Relaxed structures: TiMnTe8

In TiMnTe8, every Te atom was replaced by S or Se. Each began in the structure of TiMnTe8, and the atoms and the lattice relaxed within its symmetry.

TiMnTe8 (P422), spin-polarized, relaxed in r2SCAN (our DFT code):
{"group": "P422", "cell": {"a": 6.474, "c": 7.419}, "sites": [["Mn", "1a", 0, 0, 0], ["Te", "8p", 0.1386, 0.3209, 0.743], ["Ti", "1b", 0, 0, 0.5]]}

TiMnS8 (P422), relaxed in PBEsol (VASP):
{"group": "P422", "cell": {"a": 5.278, "c": 5.936}, "sites": [["Mn", "1a", 0, 0, 0], ["S", "8p", 0.13, 0.3431, 0.7643], ["Ti", "1b", 0, 0, 0.5]]}

TiMnS8 (P422), relaxed in LDA (CP2K):
{"group": "P422", "cell": {"a": 5.247, "c": 5.882}, "sites": [["Mn", "1a", 0, 0, 0], ["S", "8p", 0.1318, 0.3416, 0.7636], ["Ti", "1b", 0, 0, 0.5]]}

TiMnSe8 (P422), relaxed in PBEsol (VASP):
{"group": "P422", "cell": {"a": 5.714, "c": 6.285}, "sites": [["Mn", "1a", 0, 0, 0], ["Se", "8p", 0.1389, 0.3258, 0.7636], ["Ti", "1b", 0, 0, 0.5]]}

TiMnSe8 (P422), relaxed in LDA (CP2K):
{"group": "P422", "cell": {"a": 5.684, "c": 6.245}, "sites": [["Mn", "1a", 0, 0, 0], ["Se", "8p", 0.1399, 0.3248, 0.7631], ["Ti", "1b", 0, 0, 0.5]]}
